Relaxed surfaces of Ge3Sn3RhCo3Te6 (R-3)

Miller indices refer to the conventional cell with roughly a = 12.8 Å, c = 15.6 Å. A slab's termination, or an adsorbate's site, needn't be the most stable one. Unless it was free, the lattice is the bulk crystal's, which may come from another functional.

A (10-11) slab (12 Co, 12 Ge, 4 Rh, 12 Sn and 24 Te atoms), relaxed in r2SCAN with the first 32 atoms held:
64
Lattice="9.0067 0 0 -0.009 9.0067 0 0 0 30.99" pbc="T T F"
Ge 3.042 7.326 11.618
Te 3.198 1.431 11.706
Te 5.791 7.585 11.699
Ge 5.947 1.689 11.786
Te 7.57 4.512 13.002
Te 8.964 7.62 13.129
Ge 1.674 4.425 13.152
Sn 0.001 1.535 13.27
Co 2.298 2.314 13.897
Co 6.689 2.314 13.898
Rh 2.319 6.681 13.873
Co 6.686 6.705 13.898
Ge 4.574 5.96 14.521
Sn 6.063 0.016 14.677
Te 3.069 0.037 14.813
Te 4.496 3.211 14.779
Sn 1.517 2.945 16.215
Te 7.602 3.086 16.177
Te 1.377 5.939 16.235
Sn 7.463 6.08 16.197
Te 4.484 5.814 17.632
Te 5.91 8.988 17.598
Sn 2.926 0.002 17.735
Ge 4.406 3.064 17.891
Co 2.294 2.32 18.513
Rh 6.661 2.344 18.538
Co 2.291 6.711 18.513
Co 6.681 6.711 18.515
Sn 8.978 7.49 19.142
Te 0.015 1.405 19.283
Ge 7.305 4.599 19.259
Te 1.41 4.512 19.409
Te 7.445 3.155 7.062
Te 1.44 6.223 7.084
Sn 7.394 6.185 7.102
Sn 1.205 3.414 7.548
Te 5.896 8.97 8.373
Te 4.499 5.707 8.747
Sn 3.071 0 8.895
Ge 4.427 3.127 9.241
Co 2.301 2.339 9.514
Rh 6.657 2.335 9.516
Co 2.292 6.721 9.5
Co 6.677 6.714 9.52
Sn 8.96 7.478 10.062
Ge 7.302 4.608 10.187
Te 0.012 1.392 10.255
Te 1.38 4.554 10.409
Ge 3.011 7.415 20.59
Te 5.761 7.604 20.644
Te 3.157 1.416 20.695
Ge 5.917 1.714 20.766
Te 7.645 4.538 22.13
Ge 1.628 4.46 22.182
Te 8.953 7.67 22.2
Sn 8.999 1.573 22.346
Co 6.645 6.771 22.75
Co 2.364 2.285 22.821
Co 6.627 2.341 22.779
Rh 2.359 6.759 22.765
Ge 4.574 5.967 23.121
Sn 5.948 0.05 23.514
Te 4.514 3.317 23.582
Te 3.04 0.064 23.925

A (10-11) slab (12 Co, 12 Ge, 4 Rh, 12 Sn and 24 Te atoms), relaxed in r2SCAN:
64
Lattice="9.0067 0 0 -0.009 9.0067 0 0 0 32.371" pbc="T T F"
Sn 7.519 6.686 7.123
Te 1.405 7.24 7.086
Te 5.945 8.983 8.324
Te 4.486 5.664 8.713
Sn 2.992 8.975 8.778
Ge 4.426 3.088 9.306
Co 2.327 6.684 9.545
Co 6.679 6.686 9.509
Co 2.341 2.254 9.619
Rh 6.632 2.257 9.599
Te 0.037 1.337 10.112
Sn 8.993 7.441 10.057
Ge 7.331 4.563 10.173
Te 1.363 4.485 10.266
Ge 3.052 7.264 11.598
Te 5.808 7.618 11.675
Te 3.187 1.401 11.755
Ge 5.956 1.613 11.795
Te 7.551 4.544 12.95
Ge 1.636 4.442 13.076
Te 8.959 7.645 13.123
Sn 9.001 1.532 13.235
Co 2.286 2.336 13.868
Co 6.693 2.334 13.87
Rh 2.316 6.688 13.855
Co 6.676 6.731 13.89
Ge 4.57 5.975 14.491
Sn 6.066 0.032 14.666
Te 3.065 0.044 14.795
Te 4.491 3.233 14.753
Sn 1.509 2.96 16.189
Te 7.591 3.098 16.151
Te 1.37 5.945 16.22
Sn 7.452 6.083 16.182
Te 4.471 5.81 17.618
Te 5.897 8.999 17.576
Sn 2.905 0.004 17.705
Ge 4.391 3.068 17.88
Co 2.285 2.312 18.481
Rh 6.645 2.355 18.516
Co 2.269 6.709 18.501
Co 6.676 6.706 18.503
Sn 8.967 7.511 19.136
Te 0.003 1.398 19.248
Ge 7.326 4.601 19.295
Te 1.41 4.499 19.421
Ge 3.006 7.429 20.576
Te 5.775 7.642 20.616
Te 3.153 1.425 20.696
Ge 5.91 1.779 20.773
Te 7.599 4.558 22.105
Ge 1.631 4.479 22.198
Sn 8.976 1.602 22.314
Te 8.925 7.706 22.259
Co 6.634 2.359 22.826
Rh 2.33 6.786 22.772
Co 6.621 6.789 22.752
Co 2.283 2.357 22.862
Ge 4.536 5.955 23.065
Sn 5.969 0.068 23.593
Te 4.475 3.379 23.658
Te 3.017 0.059 24.047
Sn 1.443 2.357 25.248
Te 7.557 1.803 25.285

A (10-11) slab (12 Co, 12 Ge, 4 Rh, 12 Sn and 24 Te atoms), relaxed in r2SCAN:
64
Lattice="9.0067 0 0 -0.009 9.0067 0 0 0 32.371" pbc="T T F"
Sn 7.543 6.694 7.129
Te 1.416 7.224 7.086
Te 5.942 8.976 8.325
Te 4.484 5.653 8.821
Sn 2.988 8.976 8.778
Ge 4.424 3.062 9.298
Co 6.677 6.678 9.508
Co 2.338 2.247 9.623
Rh 6.636 2.242 9.594
Co 2.327 6.686 9.552
Te 0.037 1.33 10.128
Sn 8.992 7.437 10.073
Ge 7.353 4.546 10.167
Te 1.355 4.479 10.253
Ge 3.05 7.281 11.605
Te 5.811 7.623 11.678
Te 3.191 1.401 11.758
Ge 5.958 1.61 11.793
Te 7.552 4.54 12.946
Ge 1.636 4.441 13.074
Te 8.96 7.643 13.128
Sn 9.003 1.536 13.23
Co 2.287 2.336 13.871
Co 6.693 2.333 13.871
Rh 2.317 6.687 13.857
Co 6.678 6.729 13.887
Ge 4.571 5.974 14.494
Sn 6.066 0.032 14.666
Te 3.065 0.044 14.797
Te 4.491 3.23 14.756
Sn 1.509 2.96 16.19
Te 7.592 3.099 16.15
Te 1.37 5.944 16.221
Sn 7.452 6.083 16.181
Te 4.47 5.813 17.615
Te 5.897 8.999 17.574
Sn 2.904 0.005 17.705
Ge 4.39 3.069 17.877
Co 2.284 2.314 18.484
Rh 6.645 2.356 18.514
Co 2.269 6.71 18.5
Co 6.675 6.707 18.5
Sn 8.965 7.507 19.141
Te 0.002 1.4 19.243
Ge 7.325 4.602 19.297
Te 1.409 4.503 19.425
Ge 3.004 7.433 20.578
Te 5.771 7.642 20.613
Te 3.151 1.42 20.693
Ge 5.911 1.762 20.766
Te 7.606 4.564 22.118
Ge 1.608 4.496 22.204
Te 8.925 7.713 22.243
Sn 8.977 1.606 22.298
Co 6.624 6.796 22.748
Co 6.634 2.357 22.819
Rh 2.325 6.801 22.777
Co 2.284 2.365 22.863
Ge 4.537 5.981 23.073
Sn 5.973 0.067 23.593
Te 4.477 3.39 23.55
Te 3.02 0.067 24.046
Sn 1.418 2.349 25.242
Te 7.546 1.819 25.285

A (01-12) slab (12 Co, 12 Ge, 4 Rh, 12 Sn and 24 Te atoms), relaxed in r2SCAN with the first 31 atoms held:
64
Lattice="9.0067 0 0 0 12.7311 0 0 0 28.2104" pbc="T T F"
Ge 1.683 5.282 11.346
Te 5.928 11.726 11.345
Sn 8.997 9.575 11.375
Sn 2.935 11.644 11.455
Te 4.505 3.272 11.637
Ge 3.051 8.417 12.315
Sn 1.526 2.069 12.463
Te 7.611 2.195 12.536
Te 5.8 8.542 12.554
Ge 4.583 5.398 13.4
Rh 2.328 6.366 13.452
Co 6.695 6.364 13.486
Te 0.025 11.54 13.542
Co 2.303 0.001 13.646
Te 8.973 7.556 13.59
Rh 6.67 0 13.68
Ge 4.415 0.967 13.732
Te 1.386 4.17 14.596
Te 3.198 10.554 14.577
Sn 7.472 4.297 14.668
Ge 5.947 10.68 14.817
Te 4.493 3.093 15.495
Sn 6.063 7.452 15.676
Te 1.419 0.916 15.83
Ge 7.314 1.084 15.786
Te 3.069 7.37 15.787
Sn 0.001 9.521 15.756
Co 2.3 3.104 16.752
Co 6.69 3.103 16.753
Co 2.298 9.628 16.751
Co 6.689 9.627 16.752
Te 0.014 5.077 7.056
Co 2.28 6.183 7.511
Rh 6.693 6.281 7.552
Ge 4.4 7.014 7.736
Te 3.287 4.117 8.203
Ge 5.868 4.507 8.783
Sn 5.882 1.088 9.184
Te 4.466 9.299 9.155
Te 2.798 0.926 9.324
Te 1.331 7.435 9.339
Sn 8.995 3.326 9.419
Ge 7.443 7.508 9.456
Co 6.679 3.234 10.408
Co 2.294 3.266 10.378
Co 2.343 9.408 10.459
Co 6.638 9.431 10.462
Te 7.593 5.49 11.31
Sn 8.975 3.025 17.71
Ge 1.541 11.585 17.714
Te 7.646 11.755 17.667
Te 5.995 5.359 17.826
Sn 2.989 5.329 17.868
Te 4.507 9.825 18.007
Ge 3.088 1.832 18.453
Sn 1.455 8.437 18.809
Te 5.694 2.114 18.868
Te 7.536 8.423 18.939
Ge 4.591 12.023 19.456
Co 6.773 0.016 19.666
Rh 2.268 12.69 19.68
Te 8.982 1.273 20.03
Sn 7.592 10.685 20.825
Te 1.526 10.463 20.953

A (31-42) slab (24 Co, 24 Ge, 8 Rh, 24 Sn and 48 Te atoms), relaxed in r2SCAN:
128
Lattice="9.0067 0 0 0.0362 28.4904 0 0 0 27.6088" pbc="T T F"
Ge 4.402 8.407 7.618
Rh 6.588 8.29 8.306
Co 2.368 8.401 8.362
Sn 6.082 12.973 8.807
Te 4.461 3.125 8.942
Te 3.085 12.775 8.914
Te 1.581 27.05 8.973
Te 0.056 8.047 9.067
Te 7.661 1.976 9.341
Sn 9.005 17.445 9.294
Te 5.719 16.069 9.387
Sn 7.648 20.64 9.449
Te 1.536 20.824 9.46
Co 6.633 4.243 9.6
Ge 5.911 6.445 9.625
Ge 7.989 26.912 9.552
Co 2.391 4.268 9.732
Te 8.974 14.587 9.65
Te 3.159 6.608 9.793
Co 6.718 18.321 9.752
Co 2.284 18.378 9.771
Te 7.674 24.322 9.821
Sn 1.419 2.043 9.942
Sn 9.004 5.091 9.9
Te 6.039 10.133 9.982
Ge 3.089 16.282 9.991
Sn 3.05 10.113 10.051
Ge 1.632 24.301 10.056
Ge 4.428 0.569 10.242
Te 4.523 19.293 10.227
Rh 6.739 28.439 10.892
Co 2.349 28.478 10.947
Rh 2.328 14.295 11.016
Co 6.712 14.297 10.95
Te 4.503 23.069 11.518
Ge 4.604 13.846 11.815
Sn 0.043 9.076 11.88
Ge 7.376 18.42 11.885
Sn 6.097 4.266 11.983
Te 1.405 18.303 12.045
Te 3.148 4.151 12.064
Te 0.092 28.01 12.094
Te 7.632 21.83 12.185
Co 6.704 24.258 12.193
Ge 5.954 26.459 12.16
Sn 7.502 12.333 12.254
Sn 1.573 21.841 12.297
Co 2.333 24.269 12.257
Te 5.822 7.579 12.368
Co 6.743 9.926 12.436
Te 3.241 26.601 12.414
Co 2.344 9.943 12.475
Te 1.404 12.318 12.485
Ge 3.058 7.75 12.598
Te 9.01 6.148 12.671
Sn 0.032 25.053 12.689
Te 7.598 15.824 12.755
Ge 4.434 20.308 12.765
Te 5.959 1.528 12.889
Ge 1.629 15.676 12.938
Sn 2.988 1.399 12.998
Te 4.543 11.063 13.057
Co 2.308 19.904 13.727
Rh 6.702 19.862 13.712
Rh 2.35 5.795 13.897
Co 6.744 5.753 13.881
Te 4.509 14.595 14.552
Sn 6.063 24.259 14.611
Ge 7.423 9.981 14.671
Te 3.093 24.13 14.72
Ge 4.618 5.35 14.844
Sn 0.013 0.604 14.92
Te 1.454 9.834 14.853
Te 0.042 19.51 14.937
Ge 5.994 17.908 15.011
Te 7.648 13.339 15.124
Co 6.708 15.715 15.134
Co 2.309 15.732 15.172
Te 3.23 18.079 15.241
Te 5.847 27.547 15.195
Sn 7.479 3.816 15.312
Co 2.348 1.399 15.416
Co 6.719 1.389 15.352
Te 1.42 3.827 15.423
Sn 1.55 13.325 15.354
Ge 3.134 27.689 15.449
Te 5.904 21.506 15.545
Te 8.996 26.137 15.515
Te 7.647 7.354 15.564
Sn 2.955 21.392 15.626
Ge 1.676 7.237 15.724
Sn 9.008 16.582 15.729
Ge 4.448 11.812 15.794
Te 4.549 2.589 16.091
Rh 6.724 11.362 16.593
Co 2.34 11.36 16.659
Rh 2.349 25.708 16.717
Co 6.739 25.669 16.662
Te 4.529 6.365 17.382
Ge 4.624 25.088 17.367
Ge 7.42 1.356 17.553
Ge 5.963 9.376 17.618
Te 3.013 15.524 17.627
Sn 6.002 15.545 17.558
Sn 0.048 20.566 17.709
Sn 7.633 23.614 17.666
Te 1.378 1.336 17.788
Co 6.768 7.279 17.838
Te 5.893 19.049 17.815
Co 2.334 7.336 17.857
Co 6.661 21.389 17.877
Te 0.078 11.07 17.959
Ge 3.141 19.212 17.983
Co 2.419 21.415 18.009
Te 7.516 4.833 18.149
Ge 1.099 27.236 18.057
Sn 1.404 5.017 18.16
Te 3.333 9.589 18.221
Sn 0.047 8.212 18.314
Te 1.39 23.682 18.268
Te 8.996 17.61 18.542
Te 7.507 27.097 18.636
Te 5.967 12.882 18.695
Te 4.591 22.533 18.666
Sn 2.97 12.684 18.802
Co 6.684 17.257 19.247
Rh 2.464 17.367 19.303
Ge 4.649 17.251 19.99

A (3-1-24) slab (24 Co, 24 Ge, 8 Rh, 24 Sn and 48 Te atoms), relaxed in r2SCAN:
128
Lattice="9.0067 0 0 0.0181 28.4732 0 0 0 27.5409" pbc="T T F"
Sn 8.991 2.707 7.277
Co 6.793 2.768 8.214
Co 2.185 2.845 8.267
Te 9.005 8.338 8.7
Te 4.516 2.565 8.858
Te 6.315 13.088 8.935
Te 7.627 27.158 8.89
Sn 3.33 12.817 9.066
Ge 1.423 26.923 9.162
Sn 7.414 4.891 9.299
Te 1.419 4.848 9.417
Te 7.623 23.714 9.352
Te 5.758 9.602 9.47
Ge 4.433 22.244 9.459
Rh 2.3 7.331 9.6
Co 6.783 7.326 9.566
Te 4.48 25.014 9.625
Te 1.378 1.189 9.847
Ge 7.494 1.312 9.798
Co 2.371 21.34 9.756
Rh 6.662 21.301 9.755
Sn 1.412 23.574 9.85
Te 3.084 15.567 9.923
Te 3.176 18.987 9.866
Ge 5.853 18.953 9.94
Ge 4.609 6.76 10.03
Ge 3.121 9.514 9.996
Sn 0.033 10.911 10.106
Sn 5.986 15.837 10.077
Te 0.088 20.366 10.084
Co 6.702 25.682 10.792
Co 6.746 11.437 10.923
Co 2.293 25.643 10.866
Co 2.368 11.392 10.954
Ge 4.447 2.031 11.541
Te 8.976 16.79 11.646
Te 7.675 7.362 11.831
Sn 8.993 26.085 11.769
Ge 5.973 27.578 11.787
Ge 1.556 7.166 11.878
Rh 6.724 1.352 12.137
Te 7.644 3.869 12.103
Te 4.541 12.003 12.062
Sn 2.984 21.337 12.138
Co 2.317 1.379 12.175
Sn 1.563 3.783 12.232
Te 5.982 21.507 12.184
Te 3.293 27.507 12.215
Te 4.547 5.355 12.342
Sn 7.519 13.405 12.28
Te 1.406 13.269 12.4
Rh 2.336 15.722 12.501
Co 6.721 15.75 12.5
Te 5.784 18.056 12.559
Te 1.419 9.801 12.738
Ge 7.341 10.014 12.682
Ge 2.998 18.064 12.666
Te 0.065 0.379 12.905
Ge 4.596 14.847 12.901
Sn 0.017 19.478 12.869
Te 3.114 24.183 12.874
Sn 6.105 24.391 12.885
Co 2.32 5.785 13.574
Co 6.772 5.81 13.554
Co 2.298 19.845 13.987
Co 6.75 19.87 13.967
Ge 4.474 10.808 14.64
Te 9.005 25.277 14.636
Sn 2.965 1.265 14.656
Te 5.956 1.473 14.667
Sn 0.046 6.178 14.672
Te 7.651 15.855 14.803
Ge 6.072 7.591 14.875
Ge 1.729 15.642 14.859
Te 3.286 7.599 14.982
Co 2.349 9.905 15.041
Rh 6.734 9.934 15.04
Te 7.664 12.387 15.141
Te 4.523 20.301 15.199
Sn 1.551 12.251 15.261
Sn 7.507 21.872 15.309
Te 5.795 26.622 15.326
Te 3.088 4.149 15.357
Sn 6.086 4.319 15.403
Te 1.426 21.787 15.438
Rh 2.346 24.304 15.404
Co 6.753 24.276 15.366
Te 4.529 13.652 15.479
Te 1.395 18.294 15.71
Ge 7.514 18.489 15.663
Ge 3.115 26.551 15.754
Sn 0.095 28.044 15.772
Te 0.094 8.866 15.895
Ge 4.623 23.625 16
Co 2.324 14.218 16.618
Co 6.702 14.263 16.587
Co 6.777 0.013 16.675
Co 2.386 28.447 16.749
Sn 0.03 14.744 17.435
Te 8.982 5.289 17.457
Sn 3.084 9.819 17.463
Ge 5.949 16.141 17.545
Ge 4.461 18.896 17.511
Ge 3.217 6.702 17.601
Te 5.986 10.088 17.618
Sn 7.658 2.082 17.691
Te 5.894 6.669 17.675
Ge 1.576 24.344 17.743
Te 7.692 24.467 17.694
Co 6.699 4.315 17.785
Rh 2.408 4.354 17.786
Te 4.59 0.642 17.916
Rh 6.77 18.325 17.94
Co 2.287 18.33 17.975
Ge 4.637 3.411 18.082
Te 3.312 16.053 18.071
Te 7.651 20.808 18.124
Te 1.447 1.941 18.189
Sn 1.656 20.764 18.242
Ge 7.665 27.206 18.378
Sn 5.74 12.839 18.475
Te 2.755 12.568 18.606
Te 4.554 23.09 18.683
Te 1.461 26.971 18.65
Te 0.065 17.317 18.841
Co 6.885 22.811 19.274
Co 2.277 22.888 19.326
Sn 0.079 22.948 20.264

A (10-11) slab (24 Co, 24 Ge, 8 Rh, 24 Sn and 48 Te atoms), relaxed in r2SCAN:
128
Lattice="9.0067 0 0 -0.0181 18.0135 0 0 0 32.4115" pbc="T T F"
Te 7.466 12.146 7.063
Te 1.471 15.215 7.088
Sn 7.428 15.178 7.11
Sn 1.22 12.423 7.584
Te 5.915 8.935 8.428
Te 5.927 18.007 8.404
Te 4.454 5.714 8.806
Te 4.517 14.697 8.771
Sn 3.067 -0.001 8.885
Sn 3.059 8.98 8.939
Ge 4.397 3.06 9.277
Ge 4.444 12.115 9.264
Co 2.313 11.339 9.539
Rh 6.681 11.318 9.513
Co 2.313 15.708 9.506
Co 6.699 15.723 9.51
Rh 6.605 2.267 9.633
Co 2.345 6.691 9.617
Co 6.592 6.745 9.578
Co 2.333 2.27 9.651
Sn 8.971 7.437 10.011
Sn 8.984 16.49 10.045
Te 0.019 1.373 10.158
Te 1.328 4.493 10.244
Ge 7.314 4.571 10.197
Ge 7.336 13.605 10.169
Te 0.035 10.37 10.262
Te 1.378 13.552 10.438
Ge 3.06 7.249 11.647
Ge 3.068 16.309 11.616
Te 5.806 7.631 11.709
Te 3.218 10.496 11.744
Te 5.816 16.605 11.695
Te 3.204 1.402 11.761
Ge 5.947 1.582 11.815
Ge 6.006 10.659 11.777
Te 7.548 4.514 12.951
Te 7.555 13.526 12.993
Ge 1.618 4.417 13.092
Te 8.963 7.606 13.069
Te 8.961 16.626 13.1
Sn 8.998 1.524 13.226
Ge 1.606 13.43 13.232
Sn -0.007 10.521 13.268
Co 2.282 2.311 13.885
Co 6.69 2.312 13.891
Rh 2.31 6.665 13.867
Co 6.684 6.715 13.883
Co 2.278 11.325 13.919
Co 6.69 11.325 13.904
Rh 2.314 15.686 13.878
Co 6.682 15.719 13.91
Ge 4.572 5.955 14.518
Ge 4.574 14.969 14.519
Sn 6.076 0.014 14.685
Sn 6.068 9.027 14.686
Te 3.07 0.033 14.818
Te 4.489 3.212 14.767
Te 3.053 9.034 14.811
Te 4.49 12.219 14.79
Sn 1.508 2.94 16.204
Te 7.593 3.081 16.161
Te 1.372 5.927 16.227
Sn 7.466 6.08 16.17
Sn 1.504 11.951 16.242
Te 7.599 12.104 16.185
Sn 7.463 15.091 16.207
Te 1.377 14.95 16.251
Te 4.481 5.812 17.622
Te 5.917 8.998 17.601
Te 4.481 14.819 17.645
Te 5.9 17.999 17.593
Sn 2.913 0.004 17.726
Sn 2.903 9.005 17.725
Ge 4.397 3.062 17.892
Ge 4.398 12.077 17.893
Co 2.289 2.313 18.501
Rh 6.657 2.346 18.534
Co 2.281 6.706 18.507
Co 6.692 6.706 18.492
Co 2.287 11.317 18.529
Rh 6.661 11.367 18.544
Co 2.281 15.72 18.521
Co 6.688 15.72 18.526
Sn 8.978 7.511 19.144
Ge 7.365 4.602 19.18
Sn 8.979 16.508 19.186
Te 0.01 1.405 19.312
Te 0.008 10.425 19.343
Ge 7.353 13.615 19.32
Te 1.416 4.506 19.419
Te 1.422 13.517 19.461
Ge 2.965 7.372 20.634
Ge 3.024 16.45 20.597
Te 3.154 1.427 20.717
Te 5.752 7.535 20.667
Te 3.165 10.4 20.703
Te 5.766 16.63 20.651
Ge 5.902 1.722 20.795
Ge 5.91 10.783 20.765
Te 7.592 4.479 21.973
Te 8.936 7.662 22.149
Ge 1.635 4.426 22.242
Ge 1.657 13.461 22.214
Te 7.643 13.538 22.167
Te 8.952 16.659 22.253
Sn 8.993 1.541 22.367
Sn 0 10.595 22.4
Co 2.379 11.287 22.833
Co 6.625 11.34 22.795
Rh 2.365 15.765 22.779
Co 6.637 15.761 22.761
Co 2.272 2.309 22.901
Co 6.658 2.324 22.906
Rh 2.29 6.713 22.898
Co 6.658 6.693 22.873
Ge 4.526 5.916 23.148
Ge 4.574 14.971 23.134
Sn 5.922 0.019 23.526
Sn 5.911 9.051 23.473
Te 4.454 3.334 23.64
Te 4.517 12.317 23.606
Te 3.044 0.024 24.008
Te 3.056 9.097 23.983
Sn 7.751 5.608 24.828
Te 7.499 2.817 25.324
Sn 1.543 2.853 25.301
Te 1.504 5.885 25.348
